Relaxed structures: amorphous SiO2/HfO2 with an oxide layer of 50% Ac and 50% Nb

Each slab has the added oxide between SiO2 below and HfO2 above. Learned potentials melted, quenched and relaxed it. DFT then relaxed only its middle, for up to 12 steps.

A slab (Ac4Hf24Nb4O112Si24), relaxed in r2SCAN:
168
Lattice="10.5 0 0 0 10.5 0 0 0 30" pbc="T T F"
O 3.506 0.895 5.243
O 6.03 0.002 5.37
O 0.724 1.404 5.394
O 8.492 1.073 5.471
O 3.828 8.836 5.682
Si 4.524 10.298 5.907
Si 2.151 1.126 6.126
O 1.508 7.546 6.244
Si 7.138 0.727 6.316
Si 9.848 1.529 6.251
O 7.426 4.479 6.3
O 4.62 3.964 6.356
O 1.972 4.996 6.452
O 9.909 5.659 6.534
O 9.697 3.078 6.657
Si 2.565 8.672 6.727
O 1.912 10.171 6.848
O 6.497 2.115 6.887
Si 0.924 6.165 6.918
O 2.488 2.455 7.022
Si 6.124 3.7 6.958
Si 3.104 3.962 7.023
Si 8.919 4.444 7.005
O 4.598 0.019 7.545
O 7.571 10.186 7.5
O 9.974 0.565 7.564
O 3.237 8.404 8.201
Si 8.942 10.105 8.382
O 6.092 4.233 8.502
O 3.309 4.565 8.488
O 0.801 6.593 8.487
O 8.658 4.427 8.624
O 9.435 8.549 8.617
Si 4.135 9.627 8.829
Si 7.348 4.137 9.533
Si 0.043 7.646 9.486
O 5.452 9.18 9.63
O 3.288 0.015 9.852
O 8.643 0.164 9.856
O 2.812 2.563 10.022
Si 2.969 4.153 10.015
O 7.582 2.709 10.291
O 0.916 8.786 10.293
O 1.594 4.781 10.571
O 6.952 5.179 10.719
O 10.124 6.622 10.686
Si 2.718 1.182 10.837
O 4.258 4.612 10.889
O 1.132 0.781 11.039
O 5.141 7.078 11.037
Si 5.763 8.584 11.098
O 7.391 8.646 11.231
Si 8.253 10.016 11.283
Si 5.492 5.515 11.356
Si 0.679 9.817 11.536
Si 0.753 5.776 11.557
Si 7.659 2.29 11.861
O 7.372 0.67 12.028
O 9.636 9.725 12.041
O 3.474 1.274 12.226
O 1.813 6.727 12.274
O 5.082 9.211 12.408
O 9.062 2.678 12.568
O 6.397 2.917 12.657
O 10.429 4.913 12.65
O 1.484 9.545 12.927
O 5.504 5.5 12.977
Ac 3.598 7.445 13.446
Si 9.603 3.875 13.561
Ac 5.002 0.769 13.856
O 8.294 4.619 14.218
Nb 6.174 4.098 14.251
Si 1.592 9.984 14.522
O 4.623 3.198 14.672
O 0.115 3.331 14.736
O 3.155 9.715 14.74
O 8.474 0.07 14.93
O 0.962 0.87 15.093
O 0.616 8.773 15.194
O 7.227 2.614 15.357
O 2.369 6.311 15.39
O 7.873 7.724 15.41
O 5.853 5.484 15.488
Nb 9.124 8.958 15.668
Si 0.599 2.278 15.918
O 6.112 0.359 16.312
Nb 7.687 1.123 16.427
Ac 3.75 4.525 16.623
Nb 1.349 7.258 16.623
Ac 7.998 5.358 16.701
O 1.897 2.753 16.771
O 9.743 2.201 16.891
O 9.866 7.297 17.061
O 2.493 8.501 17.214
O 8.974 9.777 17.309
O 5.939 3.726 17.423
O 1.583 6.248 18.188
O 7.6 1.516 18.478
O 7.531 6.696 18.749
O 8.153 4.072 18.836
O 4.318 6.606 18.844
O 0.725 1.212 18.908
O 4.128 1.459 18.868
Hf 9.533 2.522 19.045
Hf 5.779 2.688 19.04
O 0.656 3.804 19.004
O 3.881 3.926 18.979
Hf 9.232 8.113 18.978
O 0.674 8.805 19.118
O 4.289 9.141 19.084
O 7.468 9.171 19.092
Hf 2.62 7.92 19.229
Hf 2.324 2.476 19.25
Hf 5.899 7.858 19.447
O 9.621 6.431 20.162
Hf 7.81 5.27 20.401
Hf 0.669 10.392 20.446
Hf 4.203 0.094 20.477
Hf 7.628 0.078 20.509
O 9.343 1.171 20.547
Hf 0.735 5.182 20.452
Hf 4.176 5.278 20.459
O 5.972 1.189 20.613
O 2.419 6.403 20.644
O 2.412 1.126 20.746
O 5.984 3.917 20.694
O 5.98 6.409 20.809
O 2.39 3.833 20.939
O 2.461 9.148 20.911
O 9.361 9.153 20.865
O 9.461 3.936 20.961
O 5.905 9.165 21.024
O 0.689 5.043 22.577
O 4.174 5.043 22.577
O 7.679 5.042 22.573
O 0.688 10.294 22.581
O 4.183 10.292 22.585
O 7.687 10.293 22.587
O 0.689 2.516 22.78
O 4.186 2.516 22.778
O 7.69 2.517 22.775
O 0.682 7.768 22.773
O 4.182 7.767 22.779
O 7.683 7.767 22.77
Hf 2.437 3.634 23.066
Hf 5.936 3.633 23.059
Hf 9.44 3.631 23.062
Hf 2.432 8.884 23.066
Hf 5.934 8.884 23.069
Hf 9.434 8.884 23.065
Hf 0.688 1.045 24.169
Hf 4.188 1.047 24.169
Hf 7.689 1.05 24.169
Hf 0.682 6.298 24.162
Hf 4.18 6.295 24.163
Hf 7.681 6.297 24.158
O 2.433 5.004 24.539
O 5.929 5.003 24.528
O 9.433 5.006 24.529
O 2.435 10.253 24.541
O 5.936 10.254 24.542
O 9.441 10.254 24.539
O 2.439 2.196 24.596
O 5.94 2.196 24.588
O 9.438 2.197 24.596
O 2.429 7.447 24.592
O 5.934 7.444 24.591
O 9.43 7.446 24.59

A slab (Ac4Hf24Nb4O112Si24), relaxed in r2SCAN:
168
Lattice="10.5 0 0 0 10.5 0 0 0 30" pbc="T T F"
O 4.682 3.587 5.29
O 3.889 1.062 5.374
O 7.399 4.626 5.402
O 5.248 6.187 5.367
O 4.439 8.883 5.464
O 2.062 2.992 5.727
O 0.279 1.008 5.807
Si 5.783 4.693 5.785
Si 3.622 2.554 6.013
O 9.86 3.636 5.978
O 9.553 6.292 6.136
O 8.658 9.953 6.063
Si 5.192 7.603 6.162
Si 4.602 10.347 6.171
O 6.201 0.14 6.339
Si 0.587 2.57 6.299
Si 8.778 4.847 6.302
O 6.732 8.081 6.439
O 0.325 8.695 6.574
Si 10.162 10.208 6.604
Si 7.301 9.563 6.842
Si 10.303 7.266 7.227
O 5.727 4.439 7.378
O 4.367 7.405 7.532
O 3.867 2.398 7.633
O 4.069 10.345 7.717
O 8.222 4.952 7.849
O 1.017 6.368 7.843
O 0.714 2.523 7.914
O 10.142 0.188 8.158
O 7.586 9.566 8.444
Si 6.739 4.906 8.535
O 9.318 7.638 8.472
Si 4.22 1.172 8.659
Si 10.347 1.604 8.925
Si 4.479 6.776 9.006
O 5.694 0.908 9.245
O 5.958 6.114 9.225
O 9.202 2.692 9.292
O 3.121 5.964 9.332
Si 1.509 6.11 9.372
O 6.823 3.683 9.615
Si 6.947 10.456 9.692
O 3.213 1.232 9.885
O 0.981 4.767 10.136
Si 9.733 7.798 10.059
O 4.609 7.991 10.079
O 0.821 7.368 10.196
O 0.607 1.283 10.301
Si 7.925 2.714 10.291
O 7.776 1.115 10.442
O 9.221 9.187 10.69
O 6.735 9.383 10.875
Si 2.054 1.415 10.972
O 8.784 6.941 11.128
O 2.195 2.893 11.632
Si 1.258 4.205 11.64
Si 5.047 7.799 11.644
Si 7.877 8.368 11.599
O 8.036 3.254 11.815
O 2.14 0.279 12.098
O 4.152 6.509 12.064
O 6.551 7.452 12.147
O 10.395 3.894 12.461
O 1.891 5.386 12.515
O 4.339 9.035 12.469
Si 9.062 3.152 13.055
O 8.485 8.873 13.097
Si 3.108 6.197 13.25
Nb 2.734 9.456 13.334
O 9.327 1.558 13.366
O 2.253 7.58 13.651
Nb 9.373 10.278 14.023
Ac 9.963 6.328 14.055
O 0.662 9.857 14.246
O 8.661 4.012 14.357
O 3.871 5.482 14.424
O 3.382 10.26 14.746
O 1.129 5.101 15.147
O 8.633 10.497 15.642
O 9.258 7.845 15.712
Ac 4.82 4.243 16.143
O 2.834 2.92 16.219
Ac 1.793 0.721 16.399
O 5.988 2.006 16.436
O 0.302 2.595 16.532
Nb 1.436 4.222 16.693
Ac 8.545 3.063 16.927
Hf 8.795 8.936 17.234
Si 5.538 0.828 17.424
O 10.247 4.951 17.43
O 3.025 5.25 17.404
O 4.007 0.239 17.477
O 6.882 5.074 17.499
O 10.357 10.029 17.548
O 6.781 10.228 17.608
O 9.088 7.19 18.746
O 5.486 1.461 19.017
O 1.671 1.31 19.075
O 8.647 1.543 19.109
O 5.066 6.528 19.149
O 1.562 4.04 19.165
O 5.059 4.044 19.166
O 1.587 6.588 19.246
Nb 6.608 5.264 19.322
O 1.753 9.346 19.306
O 8.498 4.313 19.362
Hf 10.345 5.494 19.384
O 8.636 9.521 19.368
Hf 3.402 0.02 19.549
Hf 10.488 0.127 19.54
Hf 3.259 5.406 19.454
O 5.178 9.42 19.521
Hf 6.962 0.108 19.742
O 7.026 6.766 20.596
Hf 1.639 2.725 20.689
Hf 8.718 7.955 20.694
Hf 5.164 2.724 20.761
Hf 8.676 2.801 20.757
Hf 1.64 7.934 20.776
Hf 5.154 7.895 20.774
O 3.474 1.557 20.853
O 10.408 1.609 20.959
O 3.391 6.819 20.979
O 10.325 6.804 21.041
O 6.914 1.596 21.114
O 3.365 4.08 21.147
O 6.749 4.137 21.12
O 10.393 4.109 21.143
O 10.434 9.353 21.171
O 6.955 9.242 21.272
O 3.38 9.309 21.253
O 1.639 2.93 22.872
O 5.138 2.929 22.872
O 8.633 2.931 22.875
O 1.649 8.18 22.869
O 5.15 8.179 22.873
O 8.644 8.182 22.869
O 1.641 0.209 23.062
O 5.143 0.208 23.069
O 8.642 0.212 23.066
O 1.643 5.458 23.066
O 5.145 5.459 23.069
O 8.644 5.459 23.067
Hf 10.392 9.597 23.348
Hf 3.393 4.346 23.353
Hf 6.892 4.344 23.357
Hf 10.392 4.345 23.355
Hf 3.392 9.595 23.352
Hf 6.893 9.595 23.355
Hf 1.639 1.681 24.456
Hf 5.139 1.683 24.458
Hf 8.639 1.681 24.459
Hf 1.646 6.933 24.454
Hf 5.147 6.932 24.459
Hf 8.646 6.932 24.456
O 3.388 2.98 24.83
O 6.882 2.977 24.833
O 10.384 2.977 24.829
O 3.397 8.231 24.83
O 6.898 8.228 24.831
O 10.395 8.228 24.821
O 3.387 0.537 24.878
O 6.891 0.534 24.883
O 10.391 0.534 24.879
O 3.394 5.789 24.878
O 6.896 5.785 24.884
O 10.396 5.786 24.883

A slab (Ac4Hf24Nb4O112Si24), relaxed in r2SCAN:
168
Lattice="10.5 0 0 0 10.5 0 0 0 30" pbc="T T F"
O 6.951 3.549 5.312
O 6.337 0.711 5.381
O 8.089 6.135 5.637
O 4.456 2.57 5.682
O 9.718 8.455 5.694
Si 6.037 2.273 5.823
O 1.895 8.942 5.846
O 7.079 8.586 5.864
O 0.237 0.528 5.989
Si 8.378 7.651 6.229
O 2.039 2.406 6.319
Si 7.242 4.876 6.284
Si 0.393 9.435 6.288
Si 6.135 9.835 6.303
O 3.613 6.975 6.373
O 4.548 9.423 6.353
O 5.799 5.492 6.678
Si 3.227 8.515 6.701
O 9.952 2.892 6.81
Si 0.662 1.818 6.895
Si 3.451 2.865 6.938
O 3.433 4.455 7.22
Si 4.321 5.8 7.244
O 6.229 2.314 7.421
O 8.01 4.345 7.629
O 8.595 7.397 7.817
O 6.647 10.227 7.8
O 0.296 9.447 7.901
Si 8.977 3.139 8.092
O 2.76 8.645 8.275
Si 6.831 1.205 8.421
O 3.767 2.085 8.355
O 0.946 1.65 8.505
O 8.358 1.677 8.524
O 4.397 6.359 8.74
Si 1.286 8.733 8.962
O 0.512 7.299 9.139
O 9.879 3.613 9.323
Si 9.375 7.368 9.254
O 5.97 1.332 9.765
Si 4.372 1.625 9.792
Si 0.447 2.498 9.8
O 8.984 6.055 10.124
O 9.055 8.672 10.241
O 3.727 0.243 10.315
O 1.671 3.295 10.403
Si 4.242 6.491 10.358
O 1.563 9.356 10.416
O 10.203 1.535 10.832
O 4.181 2.889 10.783
O 3.828 8.009 10.774
O 3.157 5.392 10.884
Si 3.078 9.443 11.046
O 5.632 6.106 11.101
Si 2.932 3.827 11.212
O 6.891 3.684 11.526
Si 9.296 5.947 11.718
Si 9.38 8.715 11.856
Si 6.501 5.16 12.082
O 10.086 4.605 12.179
O 10.121 7.292 12.171
Si 9.615 1.11 12.256
O 10.1 10.063 12.408
O 8.028 1.266 12.515
O 7.859 5.989 12.461
O 2.985 9.745 12.621
O 8.024 8.693 12.746
O 2.658 3.548 12.774
Hf 6.729 2.661 13.235
O 5.629 10.023 13.283
O 10.35 2.127 13.353
O 4.724 1.945 13.525
Si 9.913 3.732 13.539
O 5.887 4.696 13.52
Si 3.377 2.784 14.001
O 8.38 3.65 14.033
Nb 7.098 9.423 14.196
Hf 3.885 10.479 14.184
O 2.54 1.497 14.6
O 0.344 4.29 14.728
O 3.708 3.864 15.099
O 7.977 0.212 15.203
O 6.593 7.984 15.253
O 6.528 2.59 15.505
O 3.304 8.966 15.495
Ac 6.969 5.331 15.738
O 0.374 9.349 15.654
O 5.463 10.32 15.947
O 9.306 6.446 15.992
O 4.47 6.557 16.027
Ac 0.109 1.531 16.077
Nb 10.463 5.176 16.486
Nb 1.738 8.757 16.598
Nb 6.703 1.222 16.686
Hf 3.523 4.965 16.66
Hf 5.077 8.307 16.746
O 1.688 6.739 16.841
O 1.636 3.768 16.936
O 9.244 3.925 16.902
O 2.009 0.126 17.241
O 5.249 4.412 17.39
O 8.396 1.299 17.469
O 6.624 6.967 17.755
O 3.463 8.198 18.168
O 5.855 1.601 18.369
O 5.709 9.245 18.523
O 0.425 1.861 18.625
O 0.378 5.394 18.624
O 0.968 8.735 18.684
O 3.048 5.061 18.795
Hf 1.575 3.561 18.94
Hf 2.076 6.866 19.076
Hf 7.303 8.185 19.149
Hf 1.802 0.443 19.179
O 2.99 2.202 19.406
O 8.638 9.686 19.434
Ac 5.513 5.172 19.617
O 8.223 4.178 19.792
Ac 8.573 1.759 19.911
O 8.829 7.104 19.942
Hf 4.848 1.529 20.157
Hf 4.504 8.744 20.199
Hf 9.686 5.286 20.297
Hf 10.151 8.71 20.267
O 3.408 10.396 20.252
O 3.464 7.096 20.457
O 6.153 7.425 20.599
O 5.882 3.138 20.733
O 0.548 3.72 20.685
O 0.758 6.979 20.716
O 0.554 10.481 20.711
O 5.995 10.497 20.773
O 4.675 1.758 22.378
O 9.926 1.757 22.371
O 4.675 5.257 22.378
O 9.926 5.258 22.372
O 4.676 8.756 22.377
O 9.927 8.757 22.373
O 1.954 1.752 22.573
O 7.201 1.752 22.573
O 1.954 5.253 22.571
O 7.202 5.253 22.572
O 1.955 8.752 22.569
O 7.204 8.752 22.573
Hf 0.842 0.002 22.856
Hf 6.091 0.001 22.862
Hf 0.841 3.502 22.856
Hf 6.09 3.503 22.861
Hf 0.841 7.002 22.855
Hf 6.09 7.002 22.861
Hf 3.426 1.751 23.962
Hf 8.679 1.752 23.957
Hf 3.425 5.252 23.962
Hf 8.678 5.252 23.958
Hf 3.426 8.751 23.96
Hf 8.679 8.75 23.959
O 4.722 0.004 24.334
O 9.973 0.006 24.329
O 4.722 3.504 24.335
O 9.973 3.503 24.328
O 4.722 7.005 24.335
O 9.974 7.005 24.33
O 2.281 0.002 24.384
O 7.533 0.002 24.385
O 2.281 3.503 24.384
O 7.533 3.503 24.384
O 2.28 7.002 24.383
O 7.533 7.001 24.386

A slab (Ac4Hf24Nb4O112Si24), relaxed in r2SCAN:
168
Lattice="10.5 0 0 0 10.5 0 0 0 30" pbc="T T F"
O 7.549 8.555 5.279
O 10.416 8.448 5.416
O 9.002 6.321 5.46
O 5.518 10.246 5.623
O 6.22 2.295 5.81
Si 8.935 7.883 5.82
O 3.552 1.296 5.92
O 8.865 1.651 6.003
O 2.268 9.375 6.032
O 0.997 1.225 6.149
O 2.024 6.709 6.073
O 0.493 4.634 6.218
Si 5.123 1.172 6.301
O 8.237 4.099 6.27
Si 1.264 8.144 6.319
Si 6.49 9.203 6.358
Si 7.66 2.62 6.522
Si 9.44 5.14 6.488
Si 2.34 0.419 6.554
Si 1.809 5.321 6.939
Si 10.136 1.412 6.974
O 3.163 4.462 7.241
O 5.609 8.139 7.213
O 8.773 8.165 7.428
O 7.305 10.165 7.406
O 9.89 0.076 7.852
O 5.156 1.197 7.938
O 0.75 8.021 7.868
O 10.246 2.674 8.002
O 9.471 5.821 7.966
O 7.465 2.416 8.126
Si 8.641 9.618 8.13
O 2.434 0.303 8.164
O 1.423 5.681 8.492
O 5.323 3.706 8.639
Si 4.047 4.688 8.633
O 4.529 6.225 8.645
Si 0.167 6.698 8.665
Si 5.025 7.752 8.689
Si 6.013 2.256 8.835
O 3.753 8.69 9.105
Si 2.94 10.031 9.528
Si 10.348 2.781 9.62
O 6.232 7.853 9.738
O 8.355 9.475 9.706
O 1.424 2.703 10.053
O 3.366 4.441 10.056
O 10.214 7.099 10.129
O 9.787 4.197 10.231
O 6.167 1.776 10.346
O 3.966 0.411 10.435
O 9.595 1.616 10.465
O 1.702 9.676 10.531
Si 7.218 8.759 10.619
Si 2.322 3.69 10.981
Si 5.36 0.66 11.208
O 6.297 9.84 11.383
Si 9.591 7.344 11.595
O 8.033 7.786 11.614
O 1.364 4.771 11.723
Si 10.264 4.513 11.773
Si 9.714 1.571 12.107
O 3.096 2.884 12.135
Si 1.158 9.648 12.077
O 10.447 8.538 12.239
O 9.612 5.886 12.369
O 0.517 0.629 12.473
O 9.965 3.141 12.594
O 5.179 1.206 12.703
O 8.456 0.997 12.869
O 2.173 9.319 13.251
Nb 3.913 2.396 13.786
O 6.714 8.543 14.363
Ac 6.963 0.584 14.534
O 3.409 0.932 14.643
O 5.497 2.945 14.63
O 2.742 3.493 15.007
O 0.979 6.63 15.422
Ac 1.709 10.052 15.401
O 0.014 3.873 15.539
O 6.655 5.926 15.52
Nb 5.835 7.592 15.588
O 4.048 6.412 15.771
O 4.402 9.101 15.773
Si 1.442 3.396 16.031
Ac 9.052 5.547 16.156
O 8.367 0.876 16.56
Nb 2.34 6.504 16.555
O 1.387 1.932 16.729
Ac 5.164 4.017 16.704
O 5.787 1.083 16.924
O 1.967 4.609 17.136
O 2.073 8.233 17.208
O 6.523 8.347 17.187
O 3.177 0.426 17.381
O 7.565 4.184 17.368
Nb 4.789 10.019 17.361
Hf 7.521 1.115 18.232
Hf 1.997 1.393 18.73
O 8.589 6.493 18.715
O 3.317 3.034 18.789
O 3.311 6.304 18.753
O 3.978 9.048 18.844
O 5.933 3.005 18.944
O 0.83 6.416 18.957
O 6.133 10.099 18.973
O 0.758 3.025 19.061
O 6.083 6.285 19.081
O 1.11 9.954 19.087
O 8.614 10.017 19.087
Hf 7.295 8.133 19.239
Hf 7.299 4.574 19.326
Hf 2.066 4.655 19.33
Hf 2.154 8.108 19.325
O 8.439 2.469 19.463
O 3.398 0.978 20.25
Hf 9.882 6.442 20.424
Hf 4.652 2.796 20.466
Hf 4.627 6.351 20.515
Hf 10.059 9.807 20.455
Hf 9.96 3.004 20.568
Hf 4.737 9.924 20.574
O 8.782 4.737 20.671
O 8.738 8.108 20.695
O 3.49 4.632 20.751
O 3.423 8.004 20.908
O 0.736 8.135 20.927
O 6.028 8.17 20.889
O 0.343 1.155 20.954
O 5.986 4.576 21.009
O 0.764 4.71 20.979
O 5.841 1.147 21.066
O 10.029 2.894 22.643
O 10.03 6.386 22.643
O 10.033 9.886 22.643
O 4.777 2.891 22.653
O 4.779 6.388 22.652
O 4.782 9.887 22.651
O 2.057 2.882 22.845
O 7.304 2.887 22.848
O 2.057 6.382 22.847
O 7.306 6.385 22.849
O 2.06 9.883 22.842
O 7.307 9.885 22.844
Hf 0.947 1.132 23.127
Hf 6.194 1.135 23.137
Hf 0.944 4.633 23.13
Hf 6.192 4.636 23.138
Hf 0.947 8.132 23.128
Hf 6.195 8.136 23.136
Hf 3.528 2.881 24.237
Hf 8.782 2.886 24.23
Hf 3.529 6.381 24.237
Hf 8.783 6.384 24.232
Hf 3.529 9.882 24.234
Hf 8.783 9.884 24.229
O 4.825 1.135 24.608
O 10.077 1.138 24.597
O 4.823 4.636 24.611
O 10.075 4.638 24.604
O 4.825 8.134 24.608
O 10.077 8.134 24.599
O 2.383 1.13 24.658
O 7.638 1.135 24.658
O 2.382 4.63 24.66
O 7.635 4.635 24.661
O 2.383 8.134 24.659
O 7.637 8.137 24.659

A slab (Ac4Hf24Nb4O112Si24), relaxed in r2SCAN:
168
Lattice="10.5 0 0 0 10.5 0 0 0 30" pbc="T T F"
O 5.884 4.93 5.406
O 6.747 2.186 5.492
O 7.482 9.965 5.559
O 4.007 6.961 5.691
O 6.456 7.503 5.704
O 4.28 2.982 5.855
O 2.08 8.963 5.899
O 2.395 1.121 5.974
O 1.597 6.34 6.028
Si 5.82 3.424 6.062
O 1.711 3.65 6.058
Si 5.43 6.338 6.134
Si 7.099 0.85 6.359
Si 2.645 7.499 6.38
O 8.898 7.745 6.417
Si 7.484 8.54 6.37
Si 2.865 2.581 6.495
O 9.919 5.189 6.478
Si 1.023 4.974 6.67
Si 1.762 10.338 6.729
O 0.201 0.15 7.059
O 5.765 0.5 7.258
Si 9.241 6.435 7.307
O 8.332 1.097 7.379
O 6.34 3.605 7.603
O 5.428 6.012 7.749
O 7.07 8.876 7.918
O 7.943 5.783 7.998
O 2.886 7.628 7.985
O 3.097 2.569 8.095
Si 9.657 0.679 8.189
O 2.472 10.2 8.173
O 1.308 4.886 8.271
Si 6.574 5.019 8.386
O 10.321 6.966 8.428
Si 6.027 9.979 8.509
Si 3.154 8.936 8.907
O 10.076 2.051 8.983
O 4.735 9.194 9.037
Si 0.357 3.6 9.255
O 9.358 10.006 9.304
O 6.341 0.618 9.644
Si 3.144 3.339 9.584
O 9.8 4.716 9.817
O 3.446 4.976 9.839
Si 10.207 6.35 9.925
O 6.678 4.855 9.958
O 1.622 3.142 10.172
O 2.993 7.984 10.304
O 4.211 2.341 10.353
O 1.151 6.272 10.586
Si 2.753 6.345 10.582
O 9.234 7.486 10.607
Si 5.609 1.584 10.741
Si 9.239 9.17 10.722
O 6.604 2.704 11.28
Si 7.037 4.26 11.444
O 7.753 9.48 11.476
O 10.347 9.533 11.785
O 5.536 0.523 12.012
O 8.451 4.265 12.168
O 3.123 6.055 12.165
O 6.033 5.166 12.377
Si 6.908 10.343 12.555
O 0.427 6.208 13.207
O 7.902 0.921 13.306
Si 6.503 6.206 13.525
O 7.979 6.817 13.473
O 5.326 7.338 13.611
Nb 2.171 6.034 13.784
Ac 9.809 8.393 13.809
O 6.527 9.502 13.914
Ac 9.369 4.594 14.304
O 1.842 7.953 14.344
O 1.652 4.404 14.623
Si 5.338 8.62 14.582
O 3.947 9.555 14.58
O 6.569 5.333 14.927
Nb 8.006 1.131 15.194
O 3.579 6.185 15.193
Si 2.471 9.123 15.222
O 9.715 2.082 15.308
O 1.396 10.296 15.319
O 7.29 2.95 15.381
O 4.258 3.451 15.683
O 9.127 10.069 15.725
O 9.918 6.754 15.766
O 6.564 0.462 16.22
Nb 5.887 4.06 16.197
O 5.528 8.214 16.152
Ac 4.166 1.147 16.538
Hf 0.216 0.907 16.59
O 1.829 2.084 16.591
Hf 1.995 4.097 16.647
O 2.881 8.804 16.789
Hf 3.959 6.897 16.957
O 0.094 4.345 17.146
O 2.004 6.116 17.201
O 5.569 5.603 17.4
Hf 10.425 6.288 17.522
O 8.875 1.101 17.741
O 6.061 2.811 17.689
Ac 7.592 9.189 17.803
O 8.472 6.898 18.161
O 3.135 3.845 18.334
O 1.02 0.239 18.48
O 3.787 0.296 18.714
O 0.677 8.003 18.682
O 8.15 4.199 18.808
Hf 7.634 2.167 18.872
O 3.505 7.503 18.879
Hf 6.911 5.927 19.046
Hf 2.521 9.246 18.951
O 6.606 0.415 19.368
O 6.121 7.736 19.456
O 9.883 2.415 19.902
O 5.122 5.344 20.047
Hf 3.577 4.031 20.189
O 10.256 5.932 20.158
Hf 0.656 1.037 20.288
O 9.064 8.962 20.323
Hf 4.943 0.542 20.404
Nb 10.449 7.834 20.413
O 4.673 2.418 20.55
Hf 9.134 4.207 20.577
Hf 4.443 7.212 20.615
O 3.955 9.244 20.728
O 1.39 9.349 20.732
O 2.034 2.3 20.776
O 7.617 2.595 20.855
O 7.705 5.689 20.885
O 2.742 5.857 20.897
O 0.697 0.587 22.416
O 5.949 0.585 22.418
O 0.694 4.075 22.426
O 5.945 4.074 22.42
O 0.696 7.573 22.416
O 5.947 7.575 22.414
O 3.222 0.578 22.607
O 8.472 0.581 22.614
O 3.219 4.074 22.62
O 8.47 4.078 22.623
O 3.218 7.571 22.605
O 8.469 7.579 22.611
Hf 2.102 2.325 22.906
Hf 7.354 2.328 22.908
Hf 2.102 5.822 22.905
Hf 7.354 5.827 22.903
Hf 2.106 9.325 22.893
Hf 7.357 9.329 22.901
Hf 4.688 0.574 23.997
Hf 9.941 0.578 24.001
Hf 4.689 4.072 24.003
Hf 9.938 4.077 24.009
Hf 4.687 7.572 23.993
Hf 9.938 7.578 23.998
O 0.73 2.324 24.38
O 3.539 2.32 24.432
O 5.978 2.326 24.377
O 8.79 2.327 24.437
O 0.728 5.829 24.377
O 3.54 5.827 24.429
O 5.978 5.826 24.369
O 8.788 5.832 24.431
O 0.73 9.329 24.36
O 3.539 9.322 24.418
O 5.978 9.325 24.365
O 8.791 9.328 24.429
